Relaxed point defects in Ga2AsP (P-4m2)

Each is one defect in a periodic cell, named by the atoms that it adds and removes. Nearby atoms may have rearranged, and its site needn't be the most stable one. Unless it was free, the lattice is the bulk crystal's, which may come from another functional.

One interstitial H atom (As12Ga24HP12, charge +1), loosely relaxed in r2SCAN:
49
Lattice="-3.9287 -7.8574 -5.559 3.9287 -7.8574 5.559 -7.8574 3.9287 5.559" pbc="T T T"
P -5.879 -5.876 -2.778
H -1.907 -6.653 -2.05
Ga -5.885 -7.852 -1.468
Ga -1.961 -11.823 -1.446
Ga -5.874 -3.917 -1.437
Ga -1.937 -3.792 -1.409
Ga -1.95 -8.355 -1.102
As -3.913 -11.783 0.007
As -7.83 -7.837 -0.004
As -11.769 -3.913 0.007
As -7.841 -3.909 0.002
As -3.908 -3.917 -0.002
As -3.967 -7.866 0.051
Ga -0.045 -13.715 1.387
Ga -7.805 -5.873 1.425
Ga -3.882 -5.865 1.448
Ga 0.005 -5.857 1.443
Ga -3.904 -1.953 1.431
Ga -7.764 -1.915 1.373
Ga -0.013 -1.946 1.431
Ga -3.932 -9.849 1.481
Ga 0.036 -9.829 1.474
P -9.791 -1.666 2.605
P -9.804 -5.96 2.738
P -5.893 -9.82 2.797
P -1.943 -9.811 2.789
P -5.86 -5.887 2.772
P -1.934 -5.875 2.782
P -1.948 -1.96 2.782
P -5.864 -1.945 2.78
Ga -5.882 -11.778 4.126
Ga -5.864 -7.847 4.112
Ga -1.926 -7.839 4.108
Ga 1.98 -7.819 4.123
Ga -5.856 -3.923 4.089
Ga -1.945 -3.916 4.124
Ga -5.863 0.023 4.111
As -7.843 -7.822 5.535
As -3.889 -7.806 5.533
As 0.023 -7.847 5.562
As -7.779 -3.928 5.596
As -3.909 -3.901 5.552
As -7.824 0.02 5.555
Ga -3.897 -5.856 6.99
Ga 0.012 -5.89 6.997
Ga -3.909 -1.943 6.986
P -1.944 -5.874 8.342
P -5.855 -5.827 8.34
P -5.875 -1.961 8.325

One interstitial H atom (As12Ga24HP12, charge -1), relaxed in r2SCAN:
49
Lattice="-3.9287 -7.8574 -5.559 3.9287 -7.8574 5.559 -7.8574 3.9287 5.559" pbc="T T T"
Ga -3.928 -6.255 -3.881
H -3.921 -7.696 -2.898
P -5.979 -5.827 -2.769
Ga -5.832 -7.815 -1.496
Ga -2.01 -7.829 -1.49
Ga -1.907 -11.779 -1.423
Ga -5.918 -3.879 -1.443
Ga -1.935 -3.883 -1.429
As -3.923 -11.746 -0.025
As -0.021 -7.871 -0.011
As -7.83 -7.838 -0.03
As -3.922 -7.815 0.021
As -7.871 -3.902 0.005
As -3.933 -3.914 -0.017
As 0.01 -3.891 0.024
As -0.007 -11.926 0.085
Ga -0.011 -9.873 1.377
Ga -3.929 -9.786 1.429
Ga -7.842 -5.891 1.423
Ga 0.003 -5.888 1.398
Ga -7.836 -1.921 1.424
Ga -3.928 -1.947 1.414
Ga -3.935 -5.865 1.454
Ga 0.02 -1.875 1.465
P -5.894 -9.798 2.759
P -1.964 -9.79 2.768
P -9.783 -5.895 2.78
P -5.897 -5.882 2.798
P -1.954 -5.853 2.767
P -9.741 -1.907 2.803
P -5.88 -1.944 2.765
P -1.976 -1.94 2.759
Ga -5.884 -11.771 4.073
Ga -5.951 -7.853 4.148
Ga -1.96 -7.821 4.09
Ga 1.953 -7.844 4.053
Ga -5.911 -3.906 4.12
Ga -1.964 -3.891 4.103
Ga -5.895 0.017 4.124
As -3.926 -7.833 5.527
As 0.008 -7.833 5.533
As -3.929 -3.912 5.549
Ga -3.941 -5.881 6.983
Ga -0.028 -5.857 6.959
Ga -3.933 -1.934 6.971
P -5.914 -5.884 8.306
P -1.971 -5.885 8.311
P -5.896 -1.939 8.314
As -3.934 -3.963 11.003

One interstitial H atom (As12Ga24HP12, atomic moments summing to 0.5 μB), loosely relaxed in r2SCAN:
49
Lattice="-3.9287 -7.8574 -5.559 3.9287 -7.8574 5.559 -7.8574 3.9287 5.559" pbc="T T T"
As -3.911 -7.834 -5.526
P -5.869 -5.874 -2.77
H -1.95 -6.793 -2.223
Ga -1.968 -11.833 -1.458
Ga -5.858 -7.848 -1.443
Ga -5.879 -3.914 -1.423
Ga -1.934 -3.814 -1.402
Ga -1.94 -8.231 -1.223
As -3.907 -11.78 0.014
As -7.827 -7.84 -0.002
As -7.846 -3.907 0.021
As -3.906 -3.917 0.013
As -3.934 -7.89 0.062
Ga -0.03 -13.672 1.377
Ga -7.828 -5.882 1.446
Ga -3.886 -5.884 1.444
Ga 0.024 -5.881 1.433
Ga -7.788 -1.888 1.375
Ga -3.905 -1.947 1.445
Ga 0.012 -1.95 1.449
Ga -3.932 -9.84 1.49
Ga 0.042 -9.824 1.482
P -9.801 -1.555 2.542
P -5.902 -9.825 2.812
P -1.94 -9.81 2.797
P -9.805 -5.992 2.771
P -5.863 -5.881 2.775
P -1.923 -5.869 2.772
P -1.942 -1.954 2.791
P -5.873 -1.947 2.782
Ga -5.892 -11.779 4.145
Ga -5.879 -7.845 4.12
Ga -1.915 -7.827 4.103
Ga 1.997 -7.835 4.121
Ga -5.876 -3.922 4.11
Ga -1.939 -3.918 4.129
Ga -5.871 0.018 4.122
As -7.867 -7.799 5.522
As -3.879 -7.8 5.515
As 0.033 -7.841 5.566
As -7.801 -3.951 5.608
As -3.91 -3.909 5.555
As -7.828 0.018 5.572
Ga -3.9 -5.87 6.998
Ga 0.019 -5.884 7.008
Ga -3.912 -1.952 6.995
P -5.871 -1.989 8.335
P -1.944 -5.876 8.352
P -5.843 -5.846 8.358

Si in place of one P atom (As24Ga48P23Si, charge -1), relaxed in r2SCAN:
96
Lattice="0 7.8574 -11.118 7.8574 11.7861 0 7.8574 -11.7861 0" pbc="T T T"
As 3.93 3.93 -11.116
As 7.856 11.785 -11.115
As 11.788 11.786 -11.115
As 7.856 15.716 -11.115
Ga 7.87 -1.965 -9.672
Ga 3.931 1.965 -9.678
Ga 7.87 1.958 -9.681
Ga 11.771 1.96 -9.681
Ga 3.92 5.904 -9.684
Ga 7.855 5.898 -9.683
Ga 11.785 5.898 -9.684
Ga 3.915 9.822 -9.675
Ga 7.861 9.82 -9.673
Ga 11.781 9.822 -9.673
Ga 7.854 13.751 -9.677
Ga 7.867 17.69 -9.682
P 5.882 -1.965 -8.353
P 5.904 9.822 -8.354
Si 9.823 -1.965 -8.336
P 5.898 1.961 -8.339
P 9.822 1.988 -8.322
P 1.966 5.872 -8.327
P 5.891 5.898 -8.341
P 9.821 5.909 -8.339
P 13.752 5.898 -8.343
P 9.821 9.823 -8.339
P 5.887 13.748 -8.339
P 9.822 13.74 -8.334
Ga 5.906 -0.01 -6.998
Ga 9.821 -0.005 -7.011
Ga 1.964 3.919 -7.003
Ga 5.895 3.929 -7.005
Ga 9.821 3.945 -7.005
Ga 13.75 3.93 -7.006
Ga 1.965 7.862 -7.014
Ga 5.88 7.869 -7
Ga 9.822 7.868 -6.998
Ga 13.764 7.867 -7
Ga 5.881 11.777 -6.998
Ga 9.822 11.781 -6.993
As 7.865 -3.954 -5.552
As 3.935 0.002 -5.558
As 3.932 3.927 -5.56
As 7.858 3.933 -5.558
As 11.786 3.934 -5.56
As 3.922 7.834 -5.552
As 7.854 7.859 -5.565
As 11.79 7.859 -5.565
As 7.853 11.787 -5.558
As 7.855 15.713 -5.558
As 7.863 0.021 -5.546
As 11.78 0.02 -5.548
Ga 7.849 -5.894 -4.114
Ga 3.931 -1.965 -4.124
Ga 7.862 -1.969 -4.148
Ga 11.781 -1.968 -4.147
Ga 3.925 1.967 -4.12
Ga 7.846 1.969 -4.114
Ga 11.795 1.969 -4.116
Ga 3.935 5.891 -4.114
Ga 7.857 5.899 -4.125
Ga 11.785 5.899 -4.126
Ga 7.855 9.821 -4.123
Ga 7.858 13.752 -4.119
P 5.882 -5.891 -2.778
P 9.821 -5.895 -2.774
P 5.904 -1.968 -2.795
P 9.822 -1.964 -2.789
P 1.964 1.965 -2.773
P 5.888 1.972 -2.771
P 9.822 1.97 -2.778
P 13.753 1.972 -2.772
P 5.903 5.894 -2.778
P 9.822 5.896 -2.78
P 5.882 9.818 -2.794
P 9.823 9.824 -2.781
Ga 5.894 -0.01 -1.451
Ga 13.752 -0.009 -1.451
Ga 5.893 -3.923 -1.444
Ga 9.822 -3.923 -1.441
Ga 1.964 -0.002 -1.428
Ga 9.822 -0.003 -1.444
Ga 1.964 3.932 -1.423
Ga 5.892 3.941 -1.437
Ga 9.821 3.934 -1.434
Ga 13.751 3.941 -1.439
Ga 5.895 7.863 -1.444
Ga 9.821 7.863 -1.438
As 7.842 -7.857 -0.006
As 7.856 -3.928 0.001
As 11.789 -3.927 0
As 3.948 0.002 -0.014
As 7.858 0.002 -0.004
As 11.788 0.004 -0.004
As 15.697 0.001 -0.011
As 3.944 3.931 -0.006

Si in place of one P atom (As24Ga48P23Si, atomic moments summing to 0.6 μB), relaxed in r2SCAN:
96
Lattice="0 7.8574 -11.118 7.8574 11.7861 0 7.8574 -11.7861 0" pbc="T T T"
Ga 7.868 -1.968 -9.67
Ga 3.932 1.965 -9.677
Ga 7.868 1.953 -9.68
Ga 11.777 1.955 -9.678
Ga 3.922 5.906 -9.684
Ga 7.855 5.897 -9.686
Ga 11.787 5.896 -9.683
Ga 3.918 9.821 -9.671
Ga 7.861 9.821 -9.675
Ga 11.781 9.82 -9.672
Ga 7.857 13.753 -9.677
Ga 7.867 17.691 -9.68
P 5.883 -1.967 -8.357
P 5.906 9.823 -8.359
Si 9.824 -1.966 -8.345
P 5.9 1.96 -8.34
P 9.824 1.97 -8.331
P 1.967 5.887 -8.335
P 5.892 5.899 -8.346
P 9.821 5.902 -8.345
P 13.754 5.896 -8.348
P 9.821 9.822 -8.345
P 5.891 13.747 -8.343
P 9.824 13.745 -8.339
Ga 5.904 -0.01 -7.002
Ga 9.822 -0.009 -6.99
Ga 1.965 3.925 -7.001
Ga 5.896 3.931 -7.009
Ga 9.824 3.937 -7.007
Ga 13.75 3.929 -7.007
Ga 1.964 7.862 -6.993
Ga 5.883 7.869 -7.004
Ga 9.824 7.866 -7.001
Ga 13.762 7.865 -7.004
Ga 5.884 11.777 -7.002
Ga 9.824 11.782 -6.995
As 7.861 -3.952 -5.555
As 3.936 0.002 -5.563
As 11.785 0.014 -5.55
As 3.934 3.929 -5.568
As 7.861 3.932 -5.566
As 11.787 3.931 -5.566
As 3.927 7.839 -5.556
As 7.857 7.862 -5.573
As 11.791 7.857 -5.57
As 7.855 11.788 -5.565
As 7.856 15.715 -5.567
As 7.86 0.014 -5.548
Ga 7.849 -5.901 -4.109
Ga 3.933 -1.963 -4.125
Ga 7.861 -1.971 -4.134
Ga 11.786 -1.971 -4.133
Ga 3.929 1.969 -4.12
Ga 7.852 1.975 -4.112
Ga 11.794 1.972 -4.113
Ga 3.934 5.887 -4.112
Ga 7.859 5.903 -4.128
Ga 11.785 5.9 -4.126
Ga 7.858 9.823 -4.124
Ga 7.857 13.752 -4.12
P 5.884 -5.893 -2.781
P 9.822 -5.896 -2.779
P 5.902 -1.97 -2.793
P 9.824 -1.966 -2.788
P 1.965 1.967 -2.783
P 5.894 1.971 -2.779
P 9.825 1.97 -2.78
P 13.753 1.971 -2.777
P 5.905 5.894 -2.785
P 9.823 5.894 -2.786
P 5.889 9.819 -2.794
P 9.825 9.824 -2.788
Ga 5.896 -0.006 -1.453
Ga 13.753 -0.009 -1.451
Ga 5.893 -3.924 -1.443
Ga 9.823 -3.928 -1.44
Ga 1.966 0.001 -1.433
Ga 9.825 -0.002 -1.444
Ga 1.965 3.927 -1.424
Ga 5.896 3.941 -1.441
Ga 9.824 3.937 -1.433
Ga 13.752 3.937 -1.44
Ga 5.896 7.861 -1.445
Ga 9.822 7.865 -1.441
As 7.844 -7.86 -0.011
As 3.93 -3.93 -0.004
As 7.858 -3.932 -0.003
As 11.79 -3.931 -0.005
As 3.948 0.001 -0.022
As 7.861 0.001 -0.01
As 11.79 0.002 -0.007
As 15.7 0.001 -0.019
As 3.947 3.93 -0.015
As 7.859 3.928 -0.002
As 11.791 3.926 -0.001
As 7.858 7.859 -0.004

One interstitial Zn atom (As24Ga48P24Zn, charge +2), relaxed in r2SCAN:
97
Lattice="0 7.8574 -11.118 7.8574 11.7861 0 7.8574 -11.7861 0" pbc="T T T"
As 7.872 7.855 -11.104
As 11.772 7.854 -11.102
Ga 7.766 -1.89 -9.678
Ga 3.932 1.947 -9.676
Ga 7.848 1.974 -9.675
Ga 11.793 1.973 -9.673
Ga 4.018 5.818 -9.678
Ga 7.873 5.881 -9.684
Ga 11.769 5.88 -9.684
Zn 1.96 7.862 -9.721
Ga 7.876 9.828 -9.683
Ga 11.767 9.829 -9.682
Ga 4.018 9.895 -9.674
Ga 7.853 13.734 -9.677
Ga 7.768 17.606 -9.679
P 5.857 -1.959 -8.316
P 9.822 -1.95 -8.315
P 5.891 1.963 -8.338
P 9.82 1.975 -8.348
P 1.966 5.881 -8.319
P 5.928 5.884 -8.316
P 9.821 5.897 -8.335
P 13.717 5.885 -8.317
P 5.931 9.825 -8.316
P 9.822 9.815 -8.329
P 5.896 13.749 -8.337
P 9.822 13.735 -8.345
Ga 5.885 0.016 -6.99
Ga 5.901 3.912 -6.99
Ga 9.823 3.936 -7
Ga 13.742 3.913 -6.991
Ga 5.909 7.855 -6.995
Ga 9.823 7.856 -6.991
Ga 13.736 7.856 -6.997
Ga 5.901 11.8 -6.991
Ga 9.823 11.778 -6.993
Ga 9.825 -3.929 -6.863
Ga 9.821 0.087 -6.939
Ga 1.965 3.844 -6.944
As 3.926 0.003 -5.556
As 7.845 0.001 -5.551
As 11.8 -0.002 -5.551
As 3.939 3.926 -5.553
As 7.863 3.93 -5.563
As 11.781 3.928 -5.562
As 15.705 3.928 -5.555
As 7.861 7.854 -5.552
As 11.785 7.853 -5.552
As 7.862 11.79 -5.558
As 7.822 -3.938 -5.535
As 3.968 7.848 -5.53
Ga 7.855 -5.907 -4.107
Ga 3.93 -1.962 -4.132
Ga 7.868 -1.96 -4.119
Ga 11.774 -1.961 -4.116
Ga 3.934 1.958 -4.125
Ga 7.872 1.978 -4.128
Ga 11.768 1.974 -4.128
Ga 3.93 5.878 -4.105
Ga 7.861 5.888 -4.121
Ga 11.782 5.887 -4.12
Ga 7.856 9.826 -4.133
Ga 7.849 13.744 -4.126
P 5.889 -5.895 -2.78
P 9.822 -5.895 -2.775
P 5.895 -1.979 -2.792
P 9.821 -1.969 -2.772
P 1.964 1.985 -2.793
P 5.903 1.978 -2.789
P 9.82 1.962 -2.774
P 13.74 1.976 -2.789
P 5.899 5.892 -2.779
P 9.822 5.888 -2.775
P 5.892 9.808 -2.791
P 9.822 9.809 -2.787
Ga 1.966 0.006 -1.521
Ga 6.01 0 -1.522
Ga 13.632 -0.001 -1.521
Ga 5.904 -3.936 -1.441
Ga 9.822 -3.931 -1.434
Ga 9.823 -0.001 -1.449
Ga 1.966 3.934 -1.439
Ga 5.91 3.935 -1.442
Ga 9.823 3.927 -1.438
Ga 13.734 3.935 -1.443
Ga 5.882 7.851 -1.44
Ga 9.824 7.851 -1.442
As 7.854 -7.834 -0.015
As 3.932 -3.957 -0.01
As 7.858 -3.932 0
As 11.787 -3.934 0.001
As 3.997 -0.001 -0.024
As 15.648 0.002 -0.028
As 7.86 3.923 0
As 11.785 3.923 0
As 3.934 3.951 -0.012
As 7.858 7.831 -0.012

One interstitial Zn atom (As24Ga48P24Zn), loosely relaxed in r2SCAN:
97
Lattice="0 7.8574 -11.118 7.8574 11.7861 0 7.8574 -11.7861 0" pbc="T T T"
As 7.85 7.86 -11.114
As 7.855 11.771 -11.109
As 11.78 11.773 -11.116
Ga 3.912 1.953 -9.682
Ga 7.843 1.979 -9.673
Ga 11.787 1.98 -9.677
Ga 3.923 5.873 -9.689
Ga 7.853 5.89 -9.686
Ga 11.78 5.893 -9.689
Ga 7.876 9.819 -9.674
Ga 11.757 9.817 -9.681
Ga 7.851 13.738 -9.678
Ga 7.852 17.66 -9.683
Ga 7.715 -1.954 -9.611
Ga 4.063 9.823 -9.608
P 9.815 -1.964 -8.362
P 5.792 -1.963 -8.261
P 5.874 1.962 -8.336
P 9.817 1.963 -8.339
P 1.961 5.889 -8.34
P 5.887 5.881 -8.349
P 9.819 5.883 -8.346
P 13.744 5.882 -8.347
P 5.984 9.829 -8.253
P 9.819 9.817 -8.328
P 5.895 13.747 -8.33
P 9.814 13.747 -8.333
Ga 5.863 0.024 -6.964
Ga 9.82 -0.006 -7.001
Ga 1.96 3.927 -6.997
Ga 5.888 3.924 -6.998
Ga 9.818 3.924 -7
Ga 13.75 3.926 -6.998
Ga 5.906 7.825 -6.994
Ga 9.815 7.841 -7.005
Ga 13.722 7.829 -6.996
Ga 1.955 7.865 -7.005
Ga 5.917 11.812 -6.96
Ga 9.818 11.787 -6.99
As 7.855 -7.853 -5.556
As 7.835 -3.912 -5.583
As 7.852 0.005 -5.563
As 11.786 0.008 -5.561
As 3.922 3.924 -5.555
As 7.853 3.915 -5.563
As 11.784 3.92 -5.564
As 7.853 7.815 -5.566
As 11.776 7.821 -5.564
As 3.933 7.871 -5.586
As 3.908 0.003 -5.526
As 7.871 11.793 -5.531
Ga 7.826 -5.863 -4.164
Ga 3.942 5.919 -4.167
Ga 7.832 9.784 -4.16
Ga 3.936 -2.003 -4.149
Ga 7.845 -1.959 -4.131
Ga 11.778 -1.96 -4.135
Ga 3.905 1.972 -4.098
Ga 7.847 1.963 -4.122
Ga 11.781 1.965 -4.121
Ga 7.857 5.869 -4.117
Ga 11.771 5.874 -4.116
Ga 7.872 13.763 -4.109
P 9.815 -5.756 -2.876
P 9.811 9.676 -2.856
P 5.887 -5.892 -2.791
P 5.885 -1.978 -2.79
P 9.815 -1.937 -2.79
P 5.884 1.964 -2.776
P 9.814 1.952 -2.782
P 13.75 1.963 -2.783
P 9.815 5.837 -2.773
P 5.884 5.896 -2.793
P 5.887 9.813 -2.796
P 1.955 1.977 -2.728
Ga 9.813 -7.691 -1.531
Ga 9.815 -3.876 -1.451
Ga 1.958 -0.152 -1.539
Ga 5.897 -0.01 -1.452
Ga 13.739 -0.01 -1.455
Ga 5.886 -3.935 -1.442
Ga 9.817 0.004 -1.442
Ga 5.902 3.937 -1.449
Ga 9.813 3.895 -1.438
Ga 13.733 3.934 -1.45
Ga 9.816 7.784 -1.444
Ga 5.89 7.856 -1.445
As 7.837 -7.837 -0.004
As 3.918 -3.949 -0.005
As 7.854 -3.927 -0.007
As 11.778 -3.924 -0.011
As 3.935 -0.016 -0.005
As 11.785 0.001 0
As 15.698 -0.016 -0.003
Zn 1.971 1.967 -0.016
As 3.939 3.948 -0.004
As 7.856 7.84 -0.004

One interstitial Zn atom (As24Ga48P24Zn, charge +1, atomic moments summing to 0.6 μB), relaxed in r2SCAN:
97
Lattice="0 7.8574 -11.118 7.8574 11.7861 0 7.8574 -11.7861 0" pbc="T T T"
As 7.856 7.855 -11.116
As 7.861 11.78 -11.111
As 11.776 11.78 -11.116
Ga 3.919 1.958 -9.679
Ga 7.852 1.986 -9.663
Ga 11.781 1.984 -9.666
Ga 3.92 5.865 -9.67
Ga 7.853 5.89 -9.683
Ga 11.779 5.891 -9.685
Ga 7.88 9.819 -9.685
Ga 11.755 9.82 -9.688
Ga 7.852 13.745 -9.676
Ga 7.854 17.653 -9.669
Ga 7.719 -1.96 -9.602
Ga 4.062 9.82 -9.597
P 5.804 -1.966 -8.274
P 9.818 -1.968 -8.344
P 5.881 1.964 -8.337
P 9.818 1.967 -8.336
P 1.959 5.883 -8.335
P 5.889 5.881 -8.343
P 9.817 5.884 -8.347
P 13.743 5.881 -8.343
P 5.977 9.823 -8.268
P 9.819 9.819 -8.327
P 9.816 13.748 -8.34
P 5.893 13.75 -8.333
Ga 5.876 0.026 -6.97
Ga 9.819 0.011 -6.998
Ga 1.961 3.919 -6.997
Ga 5.893 3.923 -6.994
Ga 9.818 3.932 -6.998
Ga 13.746 3.925 -6.993
Ga 1.959 7.843 -6.996
Ga 5.905 7.824 -6.986
Ga 9.817 7.842 -7.006
Ga 13.731 7.825 -6.987
Ga 5.905 11.812 -6.967
Ga 9.82 11.791 -6.998
As 7.845 -3.92 -5.572
As 7.856 0 -5.561
As 11.782 0 -5.561
As 0 3.927 -5.558
As 3.923 3.927 -5.56
As 7.858 3.92 -5.56
As 11.78 3.921 -5.561
As 7.86 7.833 -5.559
As 11.775 7.833 -5.561
As 3.932 7.867 -5.574
As 3.913 0.003 -5.541
As 7.869 11.789 -5.543
Ga 7.827 -5.881 -4.152
Ga 3.949 5.905 -4.154
Ga 3.946 -1.986 -4.146
Ga 7.849 -1.961 -4.127
Ga 11.778 -1.961 -4.127
Ga 3.932 1.972 -4.118
Ga 7.857 1.964 -4.126
Ga 11.776 1.964 -4.126
Ga 7.858 5.877 -4.12
Ga 11.777 5.878 -4.12
Ga 7.828 9.802 -4.147
Ga 7.846 13.757 -4.12
P 9.819 -5.801 -2.85
P 5.887 -5.89 -2.782
P 5.89 -1.973 -2.782
P 9.815 -1.953 -2.789
P 1.958 1.971 -2.765
P 5.894 1.962 -2.781
P 9.817 1.957 -2.782
P 13.741 1.964 -2.784
P 5.891 5.896 -2.783
P 9.818 5.863 -2.778
P 9.816 9.72 -2.84
P 5.884 9.814 -2.784
Ga 9.815 -7.719 -1.521
Ga 1.957 -0.134 -1.528
Ga 5.911 -0.002 -1.458
Ga 13.722 0 -1.46
Ga 5.919 3.927 -1.457
Ga 13.72 3.928 -1.457
Ga 5.889 -3.932 -1.437
Ga 9.818 -3.893 -1.44
Ga 9.817 0 -1.448
Ga 9.816 3.911 -1.445
Ga 9.816 7.807 -1.433
Ga 5.889 7.855 -1.439
As 7.833 -7.839 -0.001
As 3.923 -3.941 -0.002
As 7.856 -3.929 -0.003
As 11.781 -3.929 -0.004
As 3.942 -0.019 -0.001
As 11.779 -0.002 0.001
As 15.691 -0.018 -0.001
Zn 1.971 1.962 -0.002
As 3.947 3.944 -0.002
As 7.854 7.846 0

One interstitial S atom (As12Ga24P12S, charge -2), relaxed in r2SCAN:
49
Lattice="-3.9287 -7.8574 -5.559 3.9287 -7.8574 5.559 -7.8574 3.9287 5.559" pbc="T T T"
S -3.907 -7.861 -2.787
P -6.047 -5.773 -2.789
Ga -5.836 -7.886 -1.506
Ga -2.011 -7.835 -1.465
Ga -1.909 -11.837 -1.434
Ga -5.966 -3.915 -1.411
Ga -1.935 -3.843 -1.412
As 0.015 -11.817 0.027
As -3.928 -11.738 -0.025
As -0.027 -7.846 0.018
As -3.951 -3.982 -0.019
As -7.91 -3.92 0.038
As -3.932 -7.849 0.19
Ga -0.027 -9.835 1.416
Ga -7.794 -5.945 1.429
Ga 0.007 -5.857 1.407
Ga -3.971 -2.031 1.405
Ga -7.847 -1.914 1.44
Ga 0.007 -13.792 1.495
Ga -3.912 -9.813 1.511
Ga -3.896 -5.883 1.531
Ga 0.023 -1.916 1.48
P 1.922 -9.813 2.747
P -5.894 -9.826 2.775
P -1.944 -9.83 2.817
P -9.668 -6.021 2.795
P -5.868 -5.871 2.816
P -1.908 -5.899 2.802
P -2.082 -2.122 2.757
P -5.897 -1.97 2.778
P -9.709 -1.787 2.809
Ga -5.912 -11.806 4.045
Ga 1.953 -7.851 4.019
Ga -5.899 -7.859 4.119
Ga -1.918 -7.857 4.111
Ga -1.995 -3.966 4.134
Ga -5.923 -3.914 4.147
Ga -5.887 -0.006 4.109
As -3.903 -7.846 5.521
As -3.894 -0.017 5.514
As 0.034 -7.869 5.553
As -3.948 -3.941 5.58
As -7.832 0.044 5.564
Ga -0.053 -5.846 6.943
Ga -3.968 -5.908 6.994
Ga -3.929 -1.954 6.985
P -1.987 -5.921 8.294
P -5.906 -1.958 8.307
As -3.946 -3.923 10.928

One interstitial S atom (As12Ga24P12S), loosely relaxed in r2SCAN:
49
Lattice="-3.9287 -7.8574 -5.559 3.9287 -7.8574 5.559 -7.8574 3.9287 5.559" pbc="T T T"
P -5.897 -5.888 -2.838
P -2.006 -5.602 -2.761
Ga -5.835 -7.896 -1.592
Ga -5.898 -3.93 -1.489
Ga -2.006 -3.715 -1.467
Ga -1.931 -11.826 -1.358
Ga -2.005 -7.274 -1.051
As -7.84 -3.969 -0.062
As -3.945 -11.759 -0.01
As -11.753 -3.936 0.022
As -3.949 -3.901 -0.024
As -4.03 -7.803 0.054
As 0.023 -7.772 0.123
Ga -7.743 -6.07 1.216
Ga -0.058 -2.106 1.275
Ga 0.013 -13.732 1.438
Ga -3.928 -9.808 1.438
Ga -7.909 -2.006 1.431
Ga -3.956 -1.952 1.404
Ga -0.015 -9.786 1.459
Ga -3.981 -5.831 1.474
Ga 0.032 -5.836 1.517
P -9.806 -6.429 2.394
S -9.442 -4.405 2.629
P -5.924 -1.979 2.729
P -1.944 -2.009 2.688
P -5.904 -9.823 2.756
P -1.972 -9.804 2.775
P -5.95 -5.885 2.774
P -1.982 -5.873 2.781
Ga -5.905 -0.019 4.048
Ga -5.894 -11.791 4.095
Ga -5.898 -7.855 4.092
Ga -1.98 -7.839 4.115
Ga 1.997 -7.796 4.138
Ga -5.983 -3.909 4.096
Ga -1.991 -3.911 4.104
As -7.892 -0.095 5.433
As -3.859 -0.14 5.366
As -3.946 -7.878 5.545
As -0.003 -7.835 5.538
As -3.971 -3.945 5.516
As -7.828 -7.821 5.581
Ga -3.94 -5.897 6.956
Ga -0.026 -5.878 6.973
Ga -3.927 -1.988 6.951
P -1.987 -5.889 8.311
P -5.889 -5.755 8.316
P -5.849 -1.931 8.368

One interstitial S atom (As12Ga24P12S, charge +2), loosely relaxed in r2SCAN:
49
Lattice="-3.9287 -7.8574 -5.559 3.9287 -7.8574 5.559 -7.8574 3.9287 5.559" pbc="T T T"
P -1.977 -9.917 -2.76
P -6.078 -5.88 -2.748
P -2.423 -5.873 -2.622
Ga -2.017 -11.869 -1.453
Ga -5.935 -7.862 -1.451
Ga -5.809 -3.858 -1.513
Ga -1.935 -3.849 -1.442
Ga -2.072 -8.053 -1.271
As -7.899 -4.065 -0.111
As -0.052 -11.793 -0.009
As -0.022 -7.85 -0.009
As -3.91 -3.946 -0.008
As -0.046 -0.023 0.005
As -4.048 -7.874 0.072
Ga -7.217 -1.824 1.202
Ga -0.275 -13.75 1.38
Ga -3.984 -9.87 1.44
Ga -0.037 -9.821 1.408
Ga -0.017 -5.897 1.427
Ga -3.758 -1.952 1.4
Ga 0.039 -1.993 1.418
Ga -7.847 -5.995 1.479
Ga -3.941 -5.896 1.459
S -8.866 -3.19 2.05
P -1.996 -9.785 2.742
P 1.922 -9.818 2.74
P -5.946 -9.86 2.757
P -5.896 -5.929 2.8
P -1.966 -5.857 2.751
P 1.937 -5.939 2.766
P -5.627 -1.98 2.82
P -1.88 -1.959 2.779
Ga -6 -11.806 4.054
Ga -5.958 -7.932 4.102
Ga 1.934 -7.88 4.094
Ga -1.945 -7.813 4.056
Ga -5.919 -3.969 4.113
Ga -1.985 -3.919 4.11
Ga -5.881 0.012 4.117
As -0.015 -7.859 5.541
As -3.931 -7.816 5.469
As -0.037 -3.95 5.55
As -3.954 -3.949 5.538
As -7.842 -0.026 5.533
As -3.943 -0.052 5.556
Ga -3.975 -5.892 6.985
Ga -0.119 -5.898 6.97
Ga -3.979 -2.012 6.984
P -2.043 -5.923 8.32

One interstitial S atom (As12Ga24P12S, charge -1, atomic moments summing to 0.6 μB), relaxed in r2SCAN:
49
Lattice="-3.9287 -7.8574 -5.559 3.9287 -7.8574 5.559 -7.8574 3.9287 5.559" pbc="T T T"
S -3.913 -7.86 -2.796
P -6.038 -5.74 -2.781
Ga -1.914 -11.874 -1.441
Ga -2.005 -7.93 -1.411
Ga -5.853 -7.78 -1.435
Ga -5.956 -3.873 -1.4
Ga -1.983 -3.908 -1.424
As -3.905 -11.727 -0.011
As -0.007 -7.861 0.024
As -3.952 -3.951 0.013
As -7.91 -3.94 0.026
As -3.93 -7.829 0.205
Ga -0.065 -13.784 1.414
Ga -0.028 -9.842 1.425
Ga -7.795 -5.945 1.435
Ga -0.001 -5.876 1.416
Ga -7.854 -1.962 1.433
Ga -3.941 -1.966 1.405
Ga 0.079 -1.934 1.4
Ga -3.911 -9.806 1.517
Ga -3.897 -5.859 1.547
P 1.922 -9.859 2.742
P -5.891 -9.823 2.774
P -1.944 -9.799 2.822
P -9.685 -6.05 2.784
P -5.874 -5.871 2.819
P -1.911 -5.859 2.816
P -5.889 -1.969 2.776
P -2.012 -2.011 2.772
P -9.769 -1.91 2.806
Ga -5.9 -11.802 4.034
Ga 1.941 -7.888 4.008
Ga -5.879 -7.862 4.114
Ga -1.927 -7.829 4.123
Ga -5.908 -3.913 4.146
Ga -1.953 -3.911 4.144
Ga -5.901 -0.004 4.103
As -3.908 -7.867 5.541
As 0.036 -7.837 5.548
As -7.863 -0.002 5.537
As -3.925 -0.018 5.531
As -7.836 -7.876 5.562
As -3.929 -3.938 5.569
Ga -3.966 -5.914 6.986
Ga -0.057 -5.834 6.954
Ga -3.925 -1.965 6.986
P -1.992 -5.919 8.295
P -5.903 -1.989 8.302
As -3.945 -3.933 10.905
